Relaxed surfaces of Sb2CdSe2S2 (C2/m)

Miller indices refer to the conventional cell with roughly a = 13.2 Å, b = 4.0 Å, c = 14.9 Å, beta = 116.0°. A slab's termination, or an adsorbate's site, needn't be the most stable one. Unless it was free, the lattice is the bulk crystal's, which may come from another functional.

A (001) slab (2 Cd, 4 S, 4 Sb and 4 Se atoms), relaxed in r2SCAN+D4 with the first 4 atoms held:
14
Lattice="3.9486 0 0 1.9743 6.5089 0 0 0 26.6741" pbc="T T F"
Sb 3.949 6.07 11.543
Se 1.974 4.396 12.364
Se 1.974 1.14 14.509
Sb 3.949 2.893 15.197
Se 1.974 2.272 7.207
Sb 3.949 0.594 7.953
S 3.949 5.116 9.264
Cd 1.974 3.332 9.777
S 3.949 1.474 10.243
S 1.974 4.76 16.526
Cd 1.974 0.134 17.04
S 3.949 1.98 17.488
Sb 1.974 3.883 18.814
Se 3.949 5.585 19.556

A (10-2) slab (6 Cd, 12 S, 12 Sb and 12 Se atoms), relaxed in r2SCAN+D4 with the first 20 atoms held:
42
Lattice="3.9486 0 0 0 24.3576 0 0 0 28.3176" pbc="T T F"
Se 0 13.244 11.533
Se 1.974 9.353 11.734
S 0 5.799 11.783
S 1.974 2.833 12.676
Se 0 23.636 12.725
Se 1.974 19.745 12.926
S 1.974 15.679 13.444
Sb 0 17.924 13.411
Sb 1.974 4.973 13.938
Cd 0 1.695 14.159
Cd 0 13.874 14.159
Sb 1.974 22.774 14.379
Sb 0 9.823 14.907
S 1.974 12.068 14.873
Se 1.974 8.002 15.391
S 1.974 0.557 15.642
Se 0 4.111 15.593
S 0 21.948 16.534
Se 1.974 18.394 16.583
Se 0 14.503 16.785
Sb 0 19.345 7.117
Se 1.974 17.653 7.658
S 0 8.01 8.789
Se 1.974 4.422 8.851
S 0 20.527 9.187
Cd 1.974 6.817 10.125
Sb 0 10.014 10.056
Cd 1.974 19.165 10.297
Sb 0 3.651 10.537
S 0 17.287 11.033
Sb 1.974 15.068 11.075
Sb 1.974 12.679 17.243
S 0 10.46 17.285
Sb 0 24.096 17.781
Cd 1.974 8.582 18.02
Cd 1.974 20.93 18.193
Sb 0 17.733 18.262
S 0 7.22 19.13
S 0 19.737 19.528
Se 1.974 23.325 19.466
Se 1.974 10.094 20.66
Sb 0 8.402 21.201
